Relaxed surfaces of W2Ni3Si (P63/mmc)

Miller indices refer to the conventional cell with roughly a = 4.7 Å, c = 7.5 Å. A slab's termination, or an adsorbate's site, needn't be the most stable one. Unless it was free, the lattice is the bulk crystal's, which may come from another functional.

A (0001) slab (12 Ni, 4 Si and 8 W atoms, net moment 6.1 μB), relaxed in r2SCAN with the first 12 atoms held:
24
Lattice="4.7217 0 0 -2.3608 4.0891 0 0 0 28.3027" pbc="T T F"
W 2.361 1.363 6.355
Si 0 0 6.466
W 0 2.726 7.053
Ni 1.193 0.689 8.478
Ni 3.528 0.689 8.478
Ni 2.361 2.711 8.478
W 0 2.726 9.856
Si 0 0 10.344
W 2.361 1.363 10.832
Ni 0 1.387 12.212
Ni -1.16 3.396 12.212
Ni 1.16 3.396 12.212
W 2.361 1.363 13.586
Si 0 0 14.081
W 0 2.726 14.548
Ni 1.205 0.696 15.948
Ni 3.516 0.696 15.948
Ni 2.361 2.697 15.948
W 0 2.726 17.322
Si 0 0 17.744
W 2.361 1.363 18.378
Ni 0 1.378 19.549
Ni -1.167 3.4 19.549
Ni 1.167 3.4 19.549

A (0001) slab with H added as an adsorbate (1 H, 36 Ni, 12 Si and 24 W atoms, net moment 18.4 μB), relaxed in r2SCAN with the first 36 atoms held:
73
Lattice="0 8.1782 0 -7.0825 4.0891 0 0 0 28.3027" pbc="T T F"
W -2.361 1.363 6.355
W -4.722 5.452 6.355
W 0 5.452 6.355
Si 0 0 6.466
Si -2.361 4.089 6.466
Si -4.722 8.178 6.466
W -4.722 2.726 7.053
W 0 2.726 7.053
W -2.361 6.815 7.053
Ni -1.193 0.689 8.478
Ni -2.361 2.711 8.478
Ni -5.889 4.778 8.478
Ni -3.554 4.778 8.478
Ni -1.168 4.778 8.478
Ni -4.722 6.8 8.478
Ni 0 6.8 8.478
Ni -5.915 8.867 8.478
Ni -3.528 8.867 8.478
W -4.722 2.726 9.856
W 0 2.726 9.856
W -2.361 6.815 9.856
Si 0 0 10.344
Si -2.361 4.089 10.344
Si -4.722 8.178 10.344
W -2.361 1.363 10.832
W -4.722 5.452 10.832
W 0 5.452 10.832
Ni 0 1.387 12.212
Ni -5.882 3.396 12.212
Ni -3.562 3.396 12.212
Ni -1.16 3.396 12.212
Ni -2.361 5.476 12.212
Ni -5.923 7.485 12.212
Ni -3.521 7.485 12.212
Ni -1.201 7.485 12.212
Ni -4.722 9.565 12.212
W -2.361 1.363 13.585
W -4.722 5.452 13.587
W 0 5.452 13.587
Si 0 0 14.081
Si -2.361 4.091 14.082
Si -4.724 8.178 14.082
W -4.723 2.727 14.55
W -0.001 2.727 14.55
W -2.362 6.815 14.55
Ni -1.206 0.696 15.95
Ni -2.362 2.696 15.945
Ni -5.877 4.786 15.95
Ni -0.001 6.786 15.95
Ni -3.516 8.876 15.945
Ni -3.567 4.786 15.954
Ni -1.157 4.786 15.952
Ni -4.723 6.787 15.952
Ni -5.929 8.874 15.954
W -4.721 2.725 17.322
W 0 2.726 17.315
W -2.36 6.815 17.315
Si -7.082 4.089 17.748
Si -2.364 4.074 17.743
Si -4.71 8.188 17.743
W -2.344 1.354 18.375
W -4.74 5.458 18.384
W -0.014 5.465 18.384
Ni -5.883 3.396 19.547
Ni -2.37 5.465 19.536
Ni -5.918 7.498 19.536
Ni -3.559 3.411 19.551
Ni -1.158 3.43 19.553
Ni -7.072 5.469 19.578
Ni -3.55 7.466 19.553
Ni -1.19 7.479 19.578
Ni -4.734 9.555 19.551
H -1.579 0.912 20.127

A (0001) slab with H added as an adsorbate (1 H, 36 Ni, 12 Si and 24 W atoms, net moment 17.7 μB), relaxed in r2SCAN with the first 36 atoms held:
73
Lattice="0 8.1782 0 -7.0825 4.0891 0 0 0 28.3027" pbc="T T F"
W -2.361 1.363 6.355
W -4.722 5.452 6.355
W 0 5.452 6.355
Si 0 0 6.466
Si -2.361 4.089 6.466
Si -4.722 8.178 6.466
W -4.722 2.726 7.053
W 0 2.726 7.053
W -2.361 6.815 7.053
Ni -1.193 0.689 8.478
Ni -2.361 2.711 8.478
Ni -5.889 4.778 8.478
Ni -3.554 4.778 8.478
Ni -1.168 4.778 8.478
Ni -4.722 6.8 8.478
Ni 0 6.8 8.478
Ni -5.915 8.867 8.478
Ni -3.528 8.867 8.478
W -4.722 2.726 9.856
W 0 2.726 9.856
W -2.361 6.815 9.856
Si 0 0 10.344
Si -2.361 4.089 10.344
Si -4.722 8.178 10.344
W -2.361 1.363 10.832
W -4.722 5.452 10.832
W 0 5.452 10.832
Ni 0 1.387 12.212
Ni -5.882 3.396 12.212
Ni -3.562 3.396 12.212
Ni -1.16 3.396 12.212
Ni -2.361 5.476 12.212
Ni -5.923 7.485 12.212
Ni -3.521 7.485 12.212
Ni -1.201 7.485 12.212
Ni -4.722 9.565 12.212
W -2.362 1.364 13.585
W -4.721 5.453 13.585
W 0 5.451 13.585
Si 0 0 14.079
Si -2.361 4.089 14.081
Si -4.722 8.178 14.081
W -4.721 2.726 14.55
W 0 2.727 14.55
W -2.362 6.815 14.55
Ni -1.205 0.696 15.945
Ni -2.36 2.696 15.949
Ni -5.877 4.785 15.945
Ni -3.568 4.784 15.949
Ni -1.155 4.787 15.949
Ni -4.723 6.785 15.949
Ni 0 6.786 15.945
Ni -5.927 8.876 15.949
Ni -3.515 8.873 15.949
W -4.726 2.728 17.338
W 0 2.721 17.338
W -2.357 6.817 17.338
Si -2.361 4.089 17.741
Si -4.722 8.178 17.741
Si 0 0 17.755
W -2.352 1.358 18.366
W -4.731 5.447 18.366
W 0 5.463 18.366
Ni -3.549 3.395 19.547
Ni -1.166 3.407 19.547
Ni -2.367 5.465 19.547
Ni -5.917 7.496 19.547
Ni -3.533 7.484 19.547
Ni -4.715 9.554 19.547
Ni 0 1.369 19.606
Ni -5.897 3.405 19.606
Ni -1.185 7.494 19.606
H 0 0 20.638

A (0001) slab with H added as an adsorbate (1 H, 36 Ni, 12 Si and 24 W atoms, net moment 17.3 μB), relaxed in r2SCAN with the first 36 atoms held:
73
Lattice="0 8.1782 0 -7.0825 4.0891 0 0 0 28.3027" pbc="T T F"
Ni 0 1.378 6.249
Ni -5.889 3.4 6.249
Ni -3.554 3.4 6.249
Ni -1.168 3.4 6.249
Ni -2.361 5.467 6.249
Ni -5.915 7.489 6.249
Ni -3.528 7.489 6.249
Ni -1.193 7.489 6.249
Ni -4.722 9.556 6.249
W -2.361 1.363 7.424
W -4.722 5.452 7.424
W 0 5.452 7.424
Si 0 0 8.055
Si -2.361 4.089 8.055
Si -4.722 8.178 8.055
W -4.722 2.726 8.474
W 0 2.726 8.474
W -2.361 6.815 8.474
Ni -1.201 0.693 9.856
Ni -2.361 2.702 9.856
Ni -5.882 4.782 9.856
Ni -3.562 4.782 9.856
Ni -1.16 4.782 9.856
Ni -4.722 6.791 9.856
Ni 0 6.791 9.856
Ni -5.923 8.872 9.856
Ni -3.521 8.872 9.856
W -4.722 2.726 11.235
W 0 2.726 11.235
W -2.361 6.815 11.235
Si 0 0 11.723
Si -2.361 4.089 11.723
Si -4.722 8.178 11.723
W -2.361 1.363 12.212
W -4.722 5.452 12.212
W 0 5.452 12.212
Ni 0 1.388 13.586
Ni -5.88 3.395 13.586
Ni -3.563 3.395 13.586
Ni -1.158 3.395 13.586
Ni -2.361 5.477 13.586
Ni -5.924 7.484 13.586
Ni -3.52 7.484 13.586
Ni -1.202 7.484 13.586
Ni -4.722 9.566 13.586
W -2.361 1.363 14.968
W -4.722 5.452 14.973
W 0 5.452 14.968
Si -2.359 4.088 15.423
Si -4.722 8.18 15.423
Si -0.002 8.177 15.423
W -4.722 2.73 15.973
W -7.079 6.813 15.973
W -2.364 6.813 15.973
Ni -2.36 2.714 17.311
Ni -5.894 4.775 17.303
Ni -3.549 4.775 17.303
Ni -1.169 4.776 17.311
Ni -4.722 6.806 17.303
Ni -0.002 6.803 17.31
Ni -5.912 8.867 17.311
Ni -3.532 8.867 17.31
Ni -1.192 8.865 17.311
W -0.001 2.726 18.74
W -2.36 6.817 18.74
W -4.723 10.903 18.74
Si -7.073 4.095 19.329
Si -2.372 4.095 19.329
Si -4.722 8.168 19.329
W -2.362 1.364 19.423
W -0.001 5.453 19.423
W -4.726 5.454 19.513
H -4.735 5.46 21.249

A (0001) slab with N added as an adsorbate (1 N, 36 Ni, 12 Si and 24 W atoms, net moment 17 μB), relaxed in r2SCAN with the first 36 atoms held:
73
Lattice="0 8.1782 0 -7.0825 4.0891 0 0 0 28.3027" pbc="T T F"
Ni 0 1.378 6.249
Ni -5.889 3.4 6.249
Ni -3.554 3.4 6.249
Ni -1.168 3.4 6.249
Ni -2.361 5.467 6.249
Ni -5.915 7.489 6.249
Ni -3.528 7.489 6.249
Ni -1.193 7.489 6.249
Ni -4.722 9.556 6.249
W -2.361 1.363 7.424
W -4.722 5.452 7.424
W 0 5.452 7.424
Si 0 0 8.055
Si -2.361 4.089 8.055
Si -4.722 8.178 8.055
W -4.722 2.726 8.474
W 0 2.726 8.474
W -2.361 6.815 8.474
Ni -1.201 0.693 9.856
Ni -2.361 2.702 9.856
Ni -5.882 4.782 9.856
Ni -3.562 4.782 9.856
Ni -1.16 4.782 9.856
Ni -4.722 6.791 9.856
Ni 0 6.791 9.856
Ni -5.923 8.872 9.856
Ni -3.521 8.872 9.856
W -4.722 2.726 11.235
W 0 2.726 11.235
W -2.361 6.815 11.235
Si 0 0 11.723
Si -2.361 4.089 11.723
Si -4.722 8.178 11.723
W -2.361 1.363 12.212
W -4.722 5.452 12.212
W 0 5.452 12.212
Ni -0.001 1.39 13.585
Ni -3.561 3.394 13.594
Ni -1.16 3.394 13.586
Ni -2.36 5.473 13.582
Ni -5.924 7.486 13.594
Ni -3.523 7.487 13.582
Ni -1.201 7.485 13.58
Ni -4.723 9.566 13.586
Ni -5.88 11.571 13.585
W -4.717 5.455 14.954
W -0.003 5.452 14.975
W -2.362 9.538 14.975
Si -7.08 4.09 15.421
Si -2.349 4.079 15.447
Si -4.725 8.193 15.447
W -2.377 6.806 15.921
W -0.015 2.734 15.972
W -4.723 10.887 15.972
Ni -1.187 0.694 17.291
Ni -5.885 4.78 17.286
Ni -3.571 4.75 17.287
Ni -4.754 6.799 17.287
Ni -7.075 10.892 17.291
Ni -2.369 2.696 17.353
Ni -1.181 4.785 17.367
Ni -5.933 8.868 17.353
Ni -3.529 8.852 17.367
W -0.016 2.725 18.742
W -2.463 6.756 18.661
W -4.731 10.891 18.742
Si -2.384 3.997 19.336
Si -6.809 4.247 19.341
Si -4.813 8.205 19.336
W -4.633 5.503 19.438
W -0.093 5.739 19.508
W -2.159 9.317 19.508
N -1.143 7.518 20.14
